Relaxed point defects in Li14ZnSn (P4/mmm)

Each is one defect in a periodic cell, named by the atoms that it adds and removes. Nearby atoms may have rearranged, and its site needn't be the most stable one. Unless it was free, the lattice is the bulk crystal's, which may come from another functional.

One Zn vacancy (Li42Sn3Zn2), relaxed in r2SCAN:
47
Lattice="0 6.8133 -6.464 6.8133 0 -6.464 0 0 -19.392" pbc="T T T"
Li 5.344 5.344 -27.603
Li 3.489 3.489 -25.896
Li 5.072 1.673 -24.14
Li 1.673 5.072 -24.14
Li 5.133 5.133 -24.073
Sn 3.407 3.407 -22.624
Li 1.681 1.681 -21.175
Li 5.141 1.741 -21.108
Li 1.741 5.141 -21.108
Li 5.11 5.11 -21.091
Li 3.407 0 -19.392
Li 3.324 3.324 -19.352
Li 0 3.407 -19.392
Li 5.169 1.747 -17.678
Li 1.747 5.169 -17.678
Li 1.47 1.47 -17.645
Li 5.064 5.064 -17.641
Li 3.597 0.081 -16.183
Sn 3.23 3.23 -16.197
Li 0.081 3.597 -16.183
Zn 6.779 6.779 -16.188
Li 5.035 5.035 -14.76
Li 5.157 1.702 -14.682
Li 1.702 5.157 -14.682
Li 1.573 1.573 -14.595
Li 6.769 6.769 -13.265
Li 3.453 0.039 -12.913
Li 3.407 3.407 -12.928
Li 6.774 3.36 -12.943
Li 0.039 3.453 -12.913
Li 3.36 6.774 -12.943
Li 0.045 0.045 -12.591
Li 5.24 5.24 -11.261
Li 5.111 1.657 -11.174
Li 1.657 5.111 -11.174
Li 1.778 1.778 -11.096
Zn 0.035 0.035 -9.668
Li 3.407 0 -9.696
Li 6.732 3.217 -9.673
Li 0 3.407 -9.696
Sn 3.583 3.583 -9.659
Li 3.217 6.732 -9.673
Li 5.067 1.645 -8.178
Li 1.749 1.749 -8.215
Li 1.645 5.067 -8.178
Li 0 0 -6.464
Li 1.703 1.703 -4.765
